Relaxed structures from a DFT study of the etch step (*N)Si(OH)3 + HCOOH(g) → *NH + Si(OCHO)(OH)3(g) (HCOOH breaking the last Si-N back bond; once the site has reacted with 2 H2O) on β-Si3N4(0001) with 6.0 NH2 and 6.0 NH per nm²

They can include metastable forms and reference structures, such as a clean host or a free molecule. Learned potentials proposed many of the starting structures, and made any amorphous part.

A slab (46 H, 68 N and 44 Si atoms), relaxed in r2SCAN+rVV10 with the first 60 atoms held:
158
Lattice="13.1581 0 0 -6.5791 11.3953 0 0 0 27.5" pbc="T T F"
H 10.91 0.98 6
H 6.86 1.36 6
H 1.97 1.46 6
H 4.33 4.77 6
H 0.28 5.16 6
H 8.55 5.26 6
H -2.25 8.57 6
H 6.86 8.96 6
H 1.97 9.06 6
H 4.55 1.87 6.36
H -0.66 2.73 6.36
H 9.27 3 6.36
H -2.03 5.66 6.36
H 5.92 6.52 6.36
H 2.69 6.8 6.36
H 4.55 9.46 6.36
H -0.66 10.32 6.36
H -3.89 10.6 6.36
N 8.77 0 7.2
Si 10.49 0.21 7.2
Si 7.73 1.38 7.2
Si 1.52 2.21 7.2
N -0.2 2.39 7.2
N 4.61 2.43 7.2
N 8.75 2.78 7.2
N 2.19 3.8 7.2
Si 3.91 4.01 7.2
Si 1.15 5.18 7.2
Si 8.1 6.01 7.2
N -1.97 6.22 7.2
N 6.38 6.19 7.2
N 2.17 6.58 7.2
N 8.768 7.6 7.2
Si -2.67 7.81 7.2
Si 7.73 8.98 7.2
Si 1.52 9.8 7.2
N -0.2 9.99 7.2
N 4.61 10.02 7.2
N -4.41 10.38 7.2
N 4.39 0 8.65
N 10.98 1.02 8.65
N 1.97 1.37 8.65
N 6.78 1.41 8.65
Si 5.06 1.59 8.65
Si -1.15 2.42 8.65
Si 9.25 3.59 8.65
N -2.19 3.8 8.65
N 4.41 4.82 8.65
N 0.2 5.2 8.65
N 8.55 5.17 8.65
Si -1.52 5.39 8.65
Si 5.43 6.22 8.65
Si 2.67 7.38 8.65
N 4.39 7.6 8.65
N -2.17 8.62 8.65
N 1.97 8.97 8.65
N 6.78 9 8.65
Si 5.06 9.19 8.65
Si -1.15 10.02 8.65
Si -3.91 11.18 8.65
N 8.769 0.005 10.128
Si 10.489 0.203 10.103
Si 7.739 1.397 10.101
Si 1.501 2.215 10.09
N -0.224 2.391 10.103
N 4.63 2.419 10.097
N 8.761 2.799 10.1
Si 3.92 4.002 10.112
Si 1.159 5.187 10.114
Si 8.088 6.002 10.103
N -1.953 6.212 10.099
N 6.364 6.19 10.094
N 2.182 6.59 10.099
N 8.774 7.59 10.132
Si -2.663 7.796 10.103
Si 7.737 8.977 10.103
Si 1.51 9.81 10.099
N -0.214 9.985 10.095
N 4.618 10.014 10.096
N -4.389 10.366 10.091
N 2.198 3.801 10.155
N 2.031 1.338 11.448
Si 5.077 1.573 11.546
Si -3.886 11.166 11.545
N 10.976 1.004 11.557
N 6.794 1.423 11.558
Si -1.166 2.403 11.576
Si 9.253 3.605 11.564
N 4.424 4.803 11.573
N 0.225 5.218 11.579
N 8.541 5.18 11.56
Si -1.498 5.388 11.564
Si 5.424 6.217 11.556
Si 2.675 7.412 11.552
N 4.393 7.606 11.646
N -2.168 8.6 11.556
N 1.96 8.981 11.552
N 6.802 9.029 11.562
Si 5.081 9.196 11.559
Si -1.147 9.991 11.559
N -2.183 3.802 11.665
N -2.17 11.377 11.662
H 2.442 1.975 12.12
N 4.502 2.436 12.914
N 8.75 2.73 12.944
N 6.44 6.248 12.925
N -2.029 6.256 12.938
N 2.18 6.557 12.944
N -0.15 9.988 12.945
N 4.566 10.063 12.94
Si 10.466 0.235 13.028
Si 7.723 1.365 13.016
H 0.534 1.679 13.033
N -0.248 2.315 13.001
Si 8.128 6.032 13.013
Si -2.679 7.836 13.024
Si 7.726 8.991 13.032
Si 1.545 9.8 13.02
N -4.419 10.372 12.965
Si 3.957 4.054 13.065
Si 1.141 5.206 13.057
N -4.382 7.624 13.185
N 2.179 11.392 13.174
N 2.266 3.949 13.359
H 9.506 2.666 13.626
H 1.896 3.041 13.583
H -2.469 5.624 13.607
H 2.933 6.533 13.629
H 6.093 6.915 13.612
H 4.179 9.427 13.636
H -0.51 10.643 13.636
H 4.319 1.814 13.691
H -0.237 3.083 13.66
H -3.689 10.348 13.674
N 6.715 1.323 14.429
N 0.106 5.106 14.432
N 8.684 5.198 14.423
N -2.231 8.726 14.439
N 6.72 8.899 14.437
N 2.111 8.987 14.439
N 10.824 1.116 14.469
H 8.397 4.237 14.546
N 4.524 4.89 14.455
H -0.642 5.777 14.524
H 11.767 1.438 14.619
H 6.172 2.155 14.617
H 5.5 5.109 14.577
H 1.778 8.048 14.604
H -1.245 8.882 14.596
H 6.084 9.669 14.587
H 10.392 0.754 15.307
H 7.222 1.049 15.261
H 4.043 4.695 15.319
H 0.585 4.946 15.306
H 8.618 5.723 15.283
H -2.69 8.408 15.281
H 7.232 8.687 15.283
H 2.072 9.546 15.279

A slab (46 H, 68 N and 44 Si atoms), relaxed in r2SCAN+rVV10 with the first 60 atoms held:
158
Lattice="13.1581 0 0 -6.5791 11.3953 0 0 0 27.5" pbc="T T F"
H 10.91 0.98 6
H 6.86 1.36 6
H 1.97 1.46 6
H 4.33 4.77 6
H 0.28 5.16 6
H 8.55 5.26 6
H -2.25 8.57 6
H 6.86 8.96 6
H 1.97 9.06 6
H 4.55 1.87 6.36
H -0.66 2.73 6.36
H 9.27 3 6.36
H -2.03 5.66 6.36
H 5.92 6.52 6.36
H 2.69 6.8 6.36
H 4.55 9.46 6.36
H -0.66 10.32 6.36
H -3.89 10.6 6.36
N 8.77 0 7.2
Si 10.49 0.21 7.2
Si 7.73 1.38 7.2
Si 1.52 2.21 7.2
N -0.2 2.39 7.2
N 4.61 2.43 7.2
N 8.75 2.78 7.2
N 2.19 3.8 7.2
Si 3.91 4.01 7.2
Si 1.15 5.18 7.2
Si 8.1 6.01 7.2
N -1.97 6.22 7.2
N 6.38 6.19 7.2
N 2.17 6.58 7.2
N 8.768 7.6 7.2
Si -2.67 7.81 7.2
Si 7.73 8.98 7.2
Si 1.52 9.8 7.2
N -0.2 9.99 7.2
N 4.61 10.02 7.2
N -4.41 10.38 7.2
N 4.39 0 8.65
N 10.98 1.02 8.65
N 1.97 1.37 8.65
N 6.78 1.41 8.65
Si 5.06 1.59 8.65
Si -1.15 2.42 8.65
Si 9.25 3.59 8.65
N -2.19 3.8 8.65
N 4.41 4.82 8.65
N 0.2 5.2 8.65
N 8.55 5.17 8.65
Si -1.52 5.39 8.65
Si 5.43 6.22 8.65
Si 2.67 7.38 8.65
N 4.39 7.6 8.65
N -2.17 8.62 8.65
N 1.97 8.97 8.65
N 6.78 9 8.65
Si 5.06 9.19 8.65
Si -1.15 10.02 8.65
Si -3.91 11.18 8.65
N 8.77 0.006 10.126
Si 10.49 0.203 10.103
Si 7.739 1.397 10.101
Si 1.502 2.215 10.091
N -0.223 2.391 10.103
N 4.63 2.419 10.096
N 8.761 2.8 10.1
Si 3.922 4.002 10.115
Si 1.159 5.186 10.113
Si 8.086 6.003 10.103
N -1.952 6.212 10.1
N 6.362 6.19 10.096
N 2.18 6.591 10.098
N 8.774 7.59 10.132
Si -2.663 7.795 10.103
Si 7.737 8.978 10.103
Si 1.51 9.812 10.098
N -0.213 9.982 10.094
N 4.618 10.014 10.096
N -4.39 10.367 10.091
N 2.199 3.802 10.155
N 2.032 1.341 11.451
Si 5.077 1.568 11.541
Si 2.674 7.416 11.546
Si -3.886 11.169 11.545
N 10.975 1.005 11.557
N 6.796 1.419 11.556
Si -1.166 2.403 11.576
Si 9.253 3.605 11.563
N 4.423 4.8 11.581
N 0.227 5.216 11.581
N 8.537 5.18 11.56
Si -1.497 5.387 11.565
Si 5.421 6.215 11.558
N 4.392 7.606 11.648
N -2.166 8.597 11.557
N 1.961 8.984 11.55
N 6.802 9.031 11.562
Si 5.081 9.197 11.56
Si -1.147 9.988 11.557
N -2.184 3.802 11.665
N -2.169 11.372 11.654
H 2.433 1.979 12.13
N 4.506 2.425 12.904
N 8.748 2.731 12.942
N -2.029 6.254 12.941
N 6.438 6.259 12.929
N 2.173 6.562 12.938
N -0.151 9.988 12.945
N 4.563 10.063 12.94
Si 10.464 0.237 13.029
Si 7.721 1.368 13.018
H 0.568 1.724 13.001
N -0.248 2.316 13.003
Si 8.128 6.033 13.014
Si -2.678 7.835 13.025
Si 7.729 8.993 13.031
Si 1.543 9.803 13.018
N -4.416 10.371 12.965
Si 3.973 4.038 13.08
Si 1.145 5.202 13.057
N -4.381 7.625 13.185
N 2.178 11.394 13.176
N 2.278 3.957 13.369
H 9.503 2.667 13.627
H -0.23 3.1 13.641
H -2.476 5.621 13.605
H 2.908 6.583 13.637
H 6.114 6.962 13.594
H 4.179 9.428 13.637
H -0.515 10.644 13.633
H 4.403 1.823 13.712
H 1.933 3.077 13.715
H -3.686 10.35 13.674
N 6.715 1.335 14.433
N 0.111 5.106 14.432
N 8.683 5.196 14.421
N -2.23 8.726 14.438
N 6.719 8.898 14.434
N 2.102 8.983 14.44
N 10.826 1.12 14.466
H 8.388 4.237 14.54
N 4.613 4.723 14.513
H 5.519 5.162 14.528
H -0.648 5.765 14.516
H 11.77 1.445 14.607
H 1.724 8.062 14.612
H -1.245 8.885 14.594
H 6.086 9.673 14.581
H 6.206 2.183 14.65
H 3.992 5.043 15.236
H 10.394 0.769 15.308
H 7.215 1.022 15.255
H 0.576 4.937 15.311
H 8.604 5.718 15.283
H -2.687 8.408 15.282
H 7.233 8.694 15.281
H 2.059 9.552 15.274

A molecule (1 C, 4 H, 5 O and 1 Si atoms), relaxed in r2SCAN+rVV10:
11
pbc="F F F"
Si 0.085 -0.57 -0.477
O 1.189 0.452 -1.049
H 1.105 1.341 -0.666
O 0.709 -1.984 0.009
H 1.569 -1.98 0.431
O -1.089 -0.907 -1.533
H -1.339 -1.824 -1.645
O 0.141 2.267 0.714
C -0.545 1.424 1.239
O -0.661 0.158 0.853
H -1.164 1.623 2.124

A molecule (1 C, 4 H, 5 O and 1 Si atoms), relaxed in r2SCAN+rVV10:
11
pbc="F F F"
Si 0.474 0.573 0.086
O 1.207 1.294 1.327
H 1.237 2.251 1.325
O 1.44 -0.478 -0.664
H 0.979 -1.299 -0.894
O -0.128 1.733 -0.878
H -0.204 1.549 -1.815
O -0.794 -2.113 -0.546
C -1.263 -1.456 0.352
O -0.816 -0.276 0.767
H -2.132 -1.778 0.94
